Relaxed structures: amorphous SiO2/HfO2 with an oxide layer of 75% Ga and 25% Ce

Each slab has the added oxide between SiO2 below and HfO2 above. Learned potentials melted, quenched and relaxed it. DFT then relaxed only its middle, for up to 12 steps.

A slab (Ce2Ga6Hf24O109Si24), relaxed in r2SCAN:
165
Lattice="10.5 0 0 0 10.5 0 0 0 29" pbc="T T F"
O 7.251 0.693 5.406
O 0.292 7.362 5.437
O 4.544 0.043 5.49
O 9.718 9.804 5.522
O 3.735 7.748 5.631
O 1.915 9.595 5.561
O 5.562 2.706 5.88
O 0.119 4.393 5.854
Si 5.759 1.071 6.043
Si 0.486 8.895 6.006
Si 3.477 9.357 6.012
Si 8.717 0.44 6.138
O 9.642 1.796 6.136
O 4.323 5.068 6.136
Si 0.344 5.976 6.333
Si 3.5 6.407 6.593
Si 10.071 3.192 6.849
Si 5.507 4.121 6.752
O 1.92 6.02 6.811
O 6.832 5.11 6.883
O 9.479 6.137 7.263
O 5.866 0.78 7.639
O 8.721 3.647 7.613
O 0.529 8.757 7.64
O 3.595 9.379 7.64
O 8.28 10.356 7.609
Si 8.234 5.179 7.75
O 4.152 6.838 8.02
O 6.113 8.684 8.026
O 0.654 3.058 8.065
O 5.189 3.599 8.26
Si 6.819 10.139 8.293
Si 4.563 8.34 8.444
O 0.574 0.648 8.636
Si 0.458 9.596 9.012
O 7.783 5.458 9.245
Si 0.263 2.07 9.293
O 9.191 1.85 9.57
O 7.009 0.048 9.838
Si 5.343 3.11 9.804
O 1.768 9.204 9.897
O 9.729 9.395 10.016
O 6.865 2.617 10.117
O 4.288 8.685 10.063
Si 7.897 1.41 10.347
O 4.442 1.835 10.261
O 0.928 2.663 10.639
O 9.554 6.72 10.61
Si 8.502 5.544 10.693
O 5.162 4.346 10.846
Si 2.857 8.721 10.937
O 9.318 4.191 11.071
O 2.48 7.228 11.415
Ga 9.676 8.285 11.445
Ce 5.247 0.337 11.632
Si 0.208 3.659 11.728
O 7.26 5.792 11.694
O 8.04 0.977 11.858
O 1.183 4.946 12.028
Si 5.926 4.996 12.124
O 3.039 9.796 12.203
Si 1.511 6.464 12.466
O 4.84 6.042 12.716
O 8.778 8.993 12.816
O 5.76 9.193 12.769
O 0.281 7.417 12.879
O 10.346 2.797 13.041
O 0.665 10.494 12.986
O 5.583 1.496 13.292
O 6.385 3.949 13.267
Hf 9.295 0.453 13.393
Si 2.135 10.395 13.641
O 2.451 6.385 13.859
O 2.632 1.38 14.107
Si 6.525 2.547 14.065
Si 4.133 6.326 14.119
O 8.102 2.139 14.167
O 9.144 5.548 14.314
O 7.079 7.437 14.282
Si 5.973 8.587 14.263
Hf 9.049 7.57 14.504
O 4.536 7.819 14.654
Hf 9.52 3.686 14.77
O 2.331 9.375 14.873
O 9.147 9.903 15.037
O 1.015 4.283 15.117
O 4.323 5.21 15.204
Ga 1.861 2.564 15.329
O 6.235 9.756 15.357
Ga 1.387 6 15.481
O 6.005 2.626 15.601
O 0.147 2.043 15.824
O 0.1 7.194 15.901
Ga 7.815 9.815 16.293
Ga 4.55 1.815 16.432
O 3.245 3.077 16.416
O 8.587 3.323 16.505
O 8.255 8.023 16.578
O 2.491 6.454 16.85
Ce 3.223 8.634 16.815
O 4.109 0.134 16.99
Hf 4.163 5.176 17.22
Ga 6.901 3.208 17.446
O 8.524 0.52 17.526
O 6.117 4.884 17.528
O 4.888 7.114 17.52
Hf 9.828 2.134 17.746
O 8.657 5.9 17.721
O 5.54 1.981 18.005
Hf 6.892 7.106 18.049
Hf 10.082 7.407 17.97
O 0.993 8.954 18.05
O 1.394 1.622 18.18
O 6.423 9.256 18.444
O 3.169 4.438 18.84
O 8.151 3.036 18.867
Hf 5.033 0.203 19.008
O 0.11 3.674 18.973
O 8.73 8.33 19.031
O 3.395 9.345 19.009
Hf 1.631 10.396 19.27
Hf 8.8 4.869 19.397
Hf 8.268 10.184 19.381
Hf 1.963 3.146 19.503
O 10.141 0.69 19.722
O 10.325 6.287 19.702
O 3.218 1.317 19.845
O 7.088 6.191 19.792
O 6.753 0.837 19.921
O 8.565 10.184 21.449
O 1.568 4.934 21.453
O 5.067 4.932 21.451
O 8.565 4.934 21.454
O 1.569 10.185 21.45
O 5.066 10.181 21.452
O 1.568 2.211 21.646
O 5.066 2.208 21.646
O 8.566 2.21 21.645
O 1.566 7.459 21.644
O 5.066 7.456 21.646
O 8.566 7.459 21.645
Hf 3.316 1.094 21.937
Hf 6.816 1.094 21.936
Hf 10.316 1.097 21.933
Hf 3.315 6.343 21.934
Hf 6.815 6.343 21.937
Hf 10.315 6.345 21.937
Hf 1.568 3.679 23.037
Hf 5.067 3.678 23.035
Hf 8.567 3.679 23.036
Hf 1.567 8.929 23.033
Hf 5.067 8.927 23.035
Hf 8.567 8.93 23.033
O 3.317 4.97 23.408
O 6.814 4.97 23.409
O 10.316 4.973 23.41
O 3.316 10.22 23.409
O 6.817 10.22 23.408
O 10.316 10.223 23.402
O 3.316 2.529 23.463
O 6.817 2.529 23.462
O 10.316 2.531 23.461
O 3.315 7.779 23.459
O 6.816 7.779 23.462
O 10.316 7.782 23.461

A slab (Ce2Ga6Hf24O109Si24), relaxed in r2SCAN:
165
Lattice="10.5 0 0 0 10.5 0 0 0 29" pbc="T T F"
O 6.674 5.241 5.307
O 9.338 4.465 5.447
O 8.583 6.984 5.536
O 5.724 2.921 5.551
O 5.652 0.36 5.68
O 0.932 2.723 5.823
O 3.814 4.537 5.762
O 0.122 8.522 5.778
O 7.84 9.416 5.774
Si 8.158 5.497 5.936
O 5.369 8.294 5.927
O 1.144 0.239 6.021
Si 5.435 4.437 6.005
O 3.397 1.702 6.114
O 3.029 6.829 6.143
Si 9.041 8.372 6.192
Si 5.002 1.686 6.297
Si 6.322 9.556 6.34
Si 0.051 3.935 6.401
Si 1.845 1.586 6.524
O 1.177 5.092 6.623
Si 1.333 9.261 6.625
Si 2.759 5.348 6.724
O 2.973 9.179 6.668
Si 4.019 7.942 6.759
O 5.596 4.886 7.568
O 8.157 5.403 7.564
O 5.412 1.902 7.842
O 9.838 3.473 7.796
O 8.956 8.503 7.814
O 6.14 9.698 7.958
O 1.737 1.59 8.143
O 4.577 7.365 8.195
O 0.969 8.95 8.182
O 3.217 5.222 8.307
Si 8.679 4.283 8.614
Si 4.744 5.787 8.621
Si 5.771 0.545 8.84
Si 9.995 9.21 8.827
O 9.903 0.354 8.876
O 7.448 3.324 9.072
Si 0.823 1.078 9.397
O 6.968 1.031 9.803
O 9.359 4.971 9.883
O 4.774 10.457 10.007
O 5.196 5.593 10.101
O 1.881 0.09 10.184
Si 7.127 2.527 10.447
O 9.709 8.953 10.386
O 0.228 1.856 10.692
O 5.823 3.257 11.119
O 7.849 7.318 11.219
O 1.013 4.354 11.321
Si 10.142 5.144 11.297
O 10.411 6.753 11.441
Si 5.206 4.714 11.454
O 5.468 8.258 11.495
Si 5.019 9.813 11.494
O 8.21 2.275 11.601
Si 9.318 7.897 11.575
Si 2.292 0.424 11.722
Ce 9.479 0.63 12.03
O 2.783 1.902 12.043
O 3.502 9.84 12.13
O 3.78 4.678 12.199
Si 6.554 7.262 12.174
O 6.059 0.13 12.43
Ga 2.227 3.58 12.376
O 6.102 5.709 12.367
O 9.084 4.812 12.479
O 1.166 10.33 12.746
O 9.215 8.887 12.849
O 1.859 6.93 13.309
O 6.948 7.598 13.714
Ga 3.18 5.79 13.846
Hf 2.363 8.717 13.83
O 8.234 0.632 13.872
Si 6.574 0.747 13.886
O 5.905 2.176 14.089
O 2.111 4.189 14.111
O 4.17 7.461 14.172
Hf 8.767 5.088 14.361
O 9.427 6.862 14.874
O 6.896 5.072 15.004
Ga 5.662 6.596 14.982
O 9.953 3.782 15.096
O 3.559 9.9 15.082
O 6.336 10.143 15.076
O 4.41 5.124 15.15
O 1.003 8.815 15.235
Ce 8.217 8.808 15.163
Hf 5.624 3.471 15.618
O 1.181 1.873 15.755
O 3.74 2.579 16.036
Ga 0.418 7.27 15.993
Hf 2.038 3.835 16.14
O 6.285 7.895 16.207
Hf 2.798 0.788 16.279
O 7.42 2.542 16.298
Ga 4.959 9.233 16.261
O 1.65 5.952 16.368
Hf 9.725 2.443 16.556
O 9.298 0.59 17.228
O 9.756 7.74 17.342
O 4.63 0.251 17.352
O 3.616 8.156 17.448
O 5.759 4.297 17.558
O 0.712 3.292 17.707
O 8.886 4.014 17.77
O 3.16 4.38 17.786
O 2.023 10.415 17.86
Ga 7.257 3.285 18.008
Hf 2.695 6.288 18.245
Si 2.789 9.161 18.508
O 6.943 10.396 18.904
O 1.674 8.073 18.99
Hf 8.788 0.38 19.107
O 1.005 5.688 19.121
Hf 4.605 3.913 19.227
Hf 5.185 0.64 19.301
O 6.236 2.48 19.274
Hf 10.197 4.122 19.315
Hf 10.201 7.404 19.271
O 3.764 2.189 19.724
O 9.164 2.279 19.747
O 3.802 9.555 19.709
O 3.895 5.756 19.759
O 9.075 5.777 19.787
O 9.276 9.118 19.8
O 5.101 0.491 21.434
O 10.353 0.499 21.439
O 5.096 3.994 21.429
O 10.347 4.008 21.436
O 5.103 7.489 21.437
O 10.355 7.513 21.446
O 2.572 0.497 21.631
O 7.822 0.498 21.635
O 2.566 3.997 21.622
O 7.819 4.003 21.629
O 2.573 7.5 21.634
O 7.825 7.502 21.641
Hf 3.683 2.248 21.911
Hf 8.932 2.253 21.916
Hf 3.686 5.747 21.912
Hf 8.937 5.752 21.925
Hf 3.688 9.248 21.918
Hf 8.941 9.252 21.93
Hf 1.099 0.501 23.024
Hf 6.348 0.496 23.022
Hf 1.099 4.001 23.019
Hf 6.344 3.997 23.017
Hf 1.104 7.502 23.029
Hf 6.35 7.495 23.026
O 5.047 2.247 23.388
O 7.489 2.249 23.441
O 2.242 2.252 23.441
O 10.298 2.26 23.39
O 2.248 5.747 23.44
O 5.051 5.74 23.391
O 7.494 5.745 23.45
O 10.306 5.756 23.399
O 5.053 9.244 23.395
O 2.248 9.253 23.446
O 10.304 9.26 23.41
O 7.494 9.249 23.452

A slab (Ce2Ga6Hf24O109Si24), relaxed in r2SCAN:
165
Lattice="10.5 0 0 0 10.5 0 0 0 29" pbc="T T F"
O 9.456 5.36 5.335
O 4.896 7.964 5.331
O 6.75 5.894 5.357
O 4.37 0.25 5.631
O 0.571 7.324 5.631
O 1.628 4.806 5.717
O 2.514 9.02 5.733
O 4.18 5.397 5.789
Si 5.356 6.507 5.95
O 6.089 2.103 6.098
O 3.513 2.834 6.076
Si 0.357 5.767 6.07
Si 4.083 9.208 6.055
O 0.042 10.028 6.085
Si 8.049 5.33 6.162
Si 1.043 8.726 6.292
Si 4.574 1.642 6.449
Si 3.06 4.377 6.39
O 7.927 3.803 6.67
O 8.487 1.21 6.867
Si 7.349 2.369 7.079
Si 9.803 0.37 7.289
O 8.207 6.273 7.482
O 5.62 6.753 7.533
O 4.476 9.098 7.636
O 0.142 5.611 7.691
O 1.114 8.47 7.884
O 0.369 1.413 7.994
O 2.906 4.525 8.013
O 4.504 1.344 8.054
O 9.441 9.755 8.418
Si 4.758 7.742 8.47
O 6.78 2.412 8.615
Si 9.351 6.058 8.596
O 3.315 7.041 8.636
Si 0.017 8.71 9.042
Si 5.528 1.681 9.325
Si 3.153 5.53 9.28
O 9.695 7.369 9.434
Si 0.531 1.84 9.518
O 8.657 4.972 9.569
O 0.108 3.371 9.75
O 2.037 1.706 9.944
O 5.208 8.203 9.955
O 4.521 5.259 10.14
O 4.513 2.498 10.295
O 1.902 5.372 10.318
O 3.908 0.022 10.428
O 6.392 0.756 10.377
O 9.986 0.997 10.42
O 0.865 9.027 10.389
Si 9.435 4.05 10.593
Si 3.345 1.494 10.824
Si 4.487 9.147 11.081
O 8.545 2.963 11.437
Si 5.155 5.409 11.64
O 10.086 4.992 11.737
O 6.709 5.939 11.674
O 3.139 8.544 11.731
Si 9.263 1.491 11.767
Si 1.162 5.458 11.764
Si 1.519 8.524 11.803
Si 6.526 0.395 11.972
O 5.695 9.493 12.127
O 8.174 0.383 12.216
O 1.104 6.997 12.182
O 3.073 1.706 12.369
O 5.458 4.062 12.558
O 4.112 6.229 12.573
O 10.386 1.71 12.921
O 1.806 4.453 12.89
O 0.901 9.435 12.97
O 6.029 1.395 13.111
Ce 7.617 4.951 13.395
Ga 1.931 2.592 13.475
Ga 5.065 2.771 13.83
Hf 3.359 5.474 14.244
Hf 10.473 0.02 14.277
O 3.445 3.353 14.437
O 7.443 6.622 14.446
O 1.579 1.309 14.776
O 8.808 9.419 14.8
O 6.393 3.533 14.986
O 2.079 6.703 14.974
O 8.944 4.162 15.159
O 4.803 5.652 15.514
O 9.394 1.249 15.68
Hf 7.765 8.114 15.743
O 5.93 8.992 15.881
Hf 7.719 2.309 16.009
O 9.798 7.076 16.006
Ga 1.019 7.709 15.984
O 0.663 9.557 16.018
O 6.085 1.144 16.178
Ga 2.398 1.359 16.413
Ga 9.322 5.366 16.476
Si 5.321 10.306 16.615
O 3.662 10.431 16.552
O 2.354 3.102 16.966
Hf 5.922 5.1 16.987
O 7.642 6.367 17.165
Hf 9.735 10.456 17.299
O 7.588 3.736 17.377
O 0.963 1.132 17.727
O 1.844 7.618 17.691
O 8.313 8.965 17.707
O 8.215 1.287 17.953
O 10.4 5.043 17.994
O 4.924 6.742 18.133
O 5.466 9.893 18.237
Hf 3.66 8.484 18.32
O 4.919 4.19 18.379
Hf 1.336 3.417 18.564
Ga 1.01 6.489 18.99
Hf 8.122 6.918 19.149
O 2.277 5.108 19.216
Hf 8.127 3.3 19.28
O 9.942 10.251 19.334
O 2.822 9.873 19.362
O 7.379 5.126 19.487
Ce 7.332 10.388 19.471
Hf 1.324 0.49 19.629
Hf 4.221 5.567 19.582
O 2.428 2.288 19.794
O 10.045 2.764 19.771
O 10.026 7.285 19.752
O 6.713 2.135 19.937
O 3.188 7.404 19.914
O 6.768 8.097 19.916
O 1.244 1.054 21.546
O 4.754 1.054 21.547
O 1.244 6.304 21.546
O 4.751 6.305 21.548
O 8.245 6.301 21.55
O 8.245 1.052 21.55
O 1.244 3.577 21.739
O 4.747 3.579 21.741
O 8.244 3.577 21.747
O 1.246 8.829 21.738
O 4.749 8.829 21.742
O 8.247 8.828 21.744
Hf 2.996 2.465 22.03
Hf 6.495 2.462 22.035
Hf 9.994 2.462 22.033
Hf 2.997 7.715 22.03
Hf 6.497 7.712 22.034
Hf 9.995 7.713 22.032
Hf 1.246 5.049 23.128
Hf 4.746 5.048 23.13
Hf 8.245 5.048 23.133
Hf 1.248 10.299 23.128
Hf 4.75 10.299 23.131
Hf 8.248 10.298 23.133
O 2.997 1.091 23.499
O 6.496 1.089 23.509
O 9.996 1.091 23.505
O 2.995 6.341 23.5
O 6.495 6.339 23.507
O 9.994 6.341 23.504
O 2.994 3.901 23.554
O 6.493 3.898 23.56
O 9.996 3.9 23.557
O 6.498 9.147 23.559
O 2.997 9.151 23.555
O 9.999 9.15 23.556

A slab (Ce2Ga6Hf24O109Si24), relaxed in r2SCAN:
165
Lattice="10.5 0 0 0 10.5 0 0 0 29" pbc="T T F"
O 3.771 7.743 5.315
O 9.585 5.311 5.418
O 9.465 2.635 5.541
O 9.933 0.17 5.593
O 1.26 6.575 5.592
O 5.697 9.625 5.595
O 1.648 9.165 5.693
O 7.476 1.032 5.956
Si 2.315 7.725 6.011
O 9.752 8.157 5.971
O 6.062 6.858 6.086
Si 5.131 8.196 6.102
Si 10.224 6.617 6.156
Si 9.016 1.282 6.309
O 4.958 1.707 6.292
Si 9.757 3.975 6.346
Si 0.182 9.459 6.309
Si 6.038 0.501 6.418
O 5.662 4.224 6.66
O 0.708 3.971 7.064
Si 4.71 3.021 7.23
O 3.136 3.356 7.258
Si 5.891 5.716 7.26
O 8.655 4.036 7.535
O 2.402 7.455 7.621
O 9.818 6.382 7.728
O 4.741 8.423 7.673
O 9.345 1.273 7.93
O 0.458 9.829 7.885
O 6.136 0.165 7.978
Si 1.774 3.389 8.129
O 4.539 5.926 8.152
O 7.151 5.95 8.249
Si 8.667 5.42 8.369
Si 3.788 7.325 8.428
O 1.317 1.88 8.56
Si 0.189 0.711 8.718
O 5.104 2.772 8.774
O 1.768 4.608 9.176
Si 6.493 10.242 9.534
O 7.698 9.068 9.639
O 8.905 5.484 9.959
O 3.652 7.641 9.951
O 5.08 9.752 10.243
O 2.43 9.98 10.23
O 0.029 0.364 10.289
Si 5.002 3.143 10.371
O 6.913 0.902 10.571
O 3.645 3.953 10.643
Si 2.217 4.652 10.727
Ce 9.147 7.902 10.729
Si 3.699 9.071 10.7
O 6.314 3.899 10.881
Ga 7.682 4.943 11.322
Si 1.254 10.421 11.311
O 0.894 3.967 11.427
O 4.583 1.933 11.466
O 2.479 6.017 11.489
O 7.259 6.787 11.552
O 10.48 6.524 11.845
O 0.734 8.961 11.922
O 2.038 1.047 12.178
O 3.431 8.706 12.244
Si 10.458 4.951 12.34
Hf 6.143 0.628 12.486
O 8.953 4.436 12.53
O 6.368 9.181 12.549
Si 3.411 1.731 12.724
Hf 2.065 7.373 12.831
Si 7.008 7.766 12.877
O 10.038 0.332 13.097
O 8.62 8.127 13.058
O 2.91 3.116 13.455
O 4.4 0.842 13.593
O 7.446 1.311 13.672
O 0.925 5.052 13.696
Ga 10.092 9.104 13.719
O 6.122 6.908 13.899
O 3.323 6.792 14.297
Ga 9.093 1.165 14.424
Si 1.743 3.758 14.388
O 0.777 7.812 14.437
O 0.579 2.711 14.783
Si 4.818 7.133 14.888
O 4.842 8.72 15.252
O 9.696 9.853 15.424
O 2.199 4.518 15.755
O 8.894 1.977 16.1
O 5.053 6.132 16.123
O 2.02 10.036 16.088
Ga 10.1 3.353 16.236
O 9.772 5.199 16.284
Ce 1.254 6.342 16.251
Si 0.451 9.757 16.442
Ga 3.71 9.322 16.476
O 0.327 8.344 17.253
O 0.171 0.503 17.45
O 3.399 2.605 17.732
O 3.761 7.861 17.712
O 3.998 0.105 17.81
O 0.501 2.992 17.824
O 7.198 4.961 17.775
O 7.299 7.482 17.834
O 6.928 2.191 17.911
O 7.103 10.239 17.871
Hf 5.609 6.321 17.999
Hf 8.691 0.981 18.069
Hf 2.036 1.221 18.096
Hf 8.84 6.07 18.061
O 0.409 6.113 18.347
Ga 5.638 0.846 18.49
O 5.289 4.732 19.24
O 1.901 9.937 19.191
Hf 7.137 3.548 19.315
O 9.16 9.808 19.258
Hf 3.711 3.533 19.422
Hf 0.362 8.424 19.386
Hf 7.291 8.838 19.377
Hf 0.486 4.043 19.518
O 8.997 4.637 19.456
Hf 3.714 8.886 19.462
O 2.251 4.82 19.579
O 8.79 2.078 19.742
O 5.472 7.414 19.782
O 9.01 7.353 19.799
O 5.505 9.919 19.772
O 1.934 2.17 19.867
O 5.391 2.175 19.875
O 2.066 7.555 19.953
O 0.224 3.302 21.503
O 3.729 3.301 21.497
O 7.228 3.303 21.5
O 0.229 8.553 21.513
O 3.731 8.554 21.513
O 7.232 8.556 21.514
O 0.228 0.775 21.7
O 3.728 0.774 21.7
O 7.228 0.775 21.707
O 0.23 6.027 21.701
O 3.73 6.028 21.696
O 7.229 6.03 21.701
Hf 1.978 1.892 21.983
Hf 5.478 1.89 21.985
Hf 8.978 1.893 21.989
Hf 1.98 7.144 21.994
Hf 5.479 7.145 21.993
Hf 8.98 7.146 21.995
Hf 0.228 4.556 23.087
Hf 3.728 4.554 23.081
Hf 7.227 4.554 23.085
Hf 0.228 9.809 23.096
Hf 3.728 9.809 23.096
Hf 7.229 9.807 23.1
O 1.978 0.459 23.517
O 5.475 0.456 23.521
O 8.979 0.458 23.521
O 1.98 3.263 23.452
O 5.477 3.261 23.454
O 8.975 3.263 23.46
O 1.98 5.703 23.515
O 5.476 5.702 23.514
O 8.978 5.703 23.515
O 1.978 8.515 23.467
O 5.48 8.513 23.469
O 8.981 8.515 23.47

A slab (Ce2Ga6Hf24O109Si24), relaxed in r2SCAN:
165
Lattice="10.5 0 0 0 10.5 0 0 0 29" pbc="T T F"
O 0.125 0.099 5.299
O 0.422 7.996 5.356
O 2.744 9.601 5.506
O 8.546 9.056 5.603
O 8.246 1.367 5.723
Si 1.164 9.407 5.765
O 7.656 3.997 5.908
O 8.871 6.288 5.866
Si 9.131 0.048 6.006
Si 9.46 7.758 6.086
O 6.388 6.367 6.443
O 4.395 0.877 6.456
O 4.925 8.612 6.521
Si 7.702 5.45 6.642
Si 7.792 2.586 6.713
Si 3.871 9.848 6.691
O 3.899 6.18 7.163
Si 5.206 7.167 7.204
O 3.931 3.467 7.267
O 6.352 2.299 7.367
O 1.158 9.436 7.376
Si 4.771 2.083 7.499
O 9.299 10.493 7.635
O 9.624 7.905 7.722
O 8.867 2.793 7.924
Si 3.706 4.853 8.099
O 7.91 5.144 8.248
Si 10.282 9.322 8.183
O 3.472 9.816 8.278
O 2.251 5.004 8.798
O 5.641 7.363 8.769
O 4.45 1.598 9.012
Si 8.786 3.986 9.035
O 4.784 4.941 9.305
O 10.249 4.407 9.429
Si 3.793 0.23 9.522
O 10.368 9.754 9.794
Si 1.249 4.556 9.991
O 2.412 0.689 10.133
O 7.747 3.54 10.126
Si 5.259 6.275 10.111
O 6.856 0.95 10.425
O 4.772 9.926 10.516
O 1.693 3.177 10.689
O 9.245 1.591 10.823
Si 7.757 2.179 10.957
O 4.107 6.98 11.006
Si 10.122 0.244 11.107
O 1.116 5.748 11.05
Si 2.082 1.733 11.321
O 6.208 5.524 11.304
Si 6.115 10.308 11.286
O 9.589 7.471 11.498
O 7.061 8.97 11.533
O 0.841 0.898 11.925
O 1.837 8.048 11.905
Si 0.598 6.973 11.952
Si 8.538 8.513 12.187
O 7.091 2.87 12.273
O 9.325 9.911 12.252
O 3.259 1.876 12.359
Si 3.377 7.58 12.366
Si 6.489 4.415 12.521
O 5.833 0.539 12.737
O 4.303 8.716 13.008
Ga 4.773 2.031 13.252
O 5.169 3.875 13.392
O 7.546 5.064 13.543
O 3.063 6.4 13.493
O 0.446 6.453 13.483
O 8.1 8.014 13.659
O 1.751 4.174 14.063
Si 1.737 5.825 14.273
Ce 6.072 9.31 14.309
O 0.049 1.795 14.487
Ga 7.435 6.553 14.547
O 5.724 7.147 14.828
Si 0.763 3.216 14.943
O 4.471 1.704 15.073
O 10.093 4.205 15.384
Ga 0.743 0.816 15.832
O 1.664 6.186 15.83
O 4.556 9.312 15.878
O 1.97 10.006 15.925
Ga 3.639 0.369 16.004
Ce 5 3.952 15.957
Ga 8.47 4.137 16.036
O 7.266 9.569 15.967
O 1.749 2.516 16.093
O 7.073 2.952 16.095
O 7.716 5.822 16.185
Ga 4.641 7.498 16.347
O 4.085 5.753 16.609
O 0.64 0.788 17.743
O 3.777 3.484 17.695
O 5.935 7.662 17.737
O 3.289 0.736 17.836
O 5.967 0.863 17.847
Hf 1.91 6.232 17.831
O 0.743 7.922 17.807
O 3.297 7.934 17.812
O 8.483 0.814 17.893
O 8.709 4.176 17.944
O 1.139 4.329 18.028
O 6.134 4.349 17.975
O 8.443 7.839 18.026
Hf 7.221 9.604 17.981
Hf 1.974 2.524 18.211
Hf 7.209 2.459 18.245
Hf 1.901 9.531 18.181
Hf 7.293 6.112 18.268
Hf 4.655 0.777 19.424
Hf 9.779 0.798 19.441
Hf 4.649 4.283 19.43
Hf 4.613 7.761 19.433
Hf 9.871 7.862 19.422
Hf 10.049 4.341 19.461
O 0.509 6.15 19.506
O 5.73 9.489 19.504
O 0.493 2.497 19.643
O 3.238 5.942 19.606
O 5.759 2.531 19.721
O 5.789 6.086 19.722
O 0.506 9.614 19.66
O 3.191 9.534 19.844
O 3.2 2.496 19.895
O 8.46 2.497 19.898
O 8.523 5.989 19.88
O 8.457 9.605 19.86
O 4.354 0.777 21.529
O 9.607 0.778 21.54
O 4.354 4.284 21.534
O 9.606 4.281 21.541
O 4.354 7.777 21.531
O 9.607 7.775 21.541
O 1.827 0.777 21.727
O 7.079 0.778 21.73
O 1.825 4.281 21.721
O 7.08 4.279 21.731
O 1.824 7.774 21.727
O 7.078 7.779 21.733
Hf 2.943 2.53 22.009
Hf 8.197 2.528 22.021
Hf 2.945 6.028 22.013
Hf 8.196 6.03 22.024
Hf 2.942 9.526 22.011
Hf 8.194 9.528 22.023
Hf 0.362 0.776 23.122
Hf 5.605 0.777 23.115
Hf 0.362 4.277 23.122
Hf 5.608 4.278 23.118
Hf 0.36 7.775 23.125
Hf 5.604 7.778 23.119
O 1.509 2.53 23.538
O 4.312 2.529 23.483
O 6.753 2.528 23.542
O 9.566 2.528 23.495
O 1.508 6.023 23.545
O 4.31 6.037 23.492
O 6.752 6.026 23.546
O 9.564 6.034 23.501
O 1.51 9.525 23.544
O 4.311 9.529 23.484
O 6.753 9.528 23.547
O 9.567 9.53 23.494
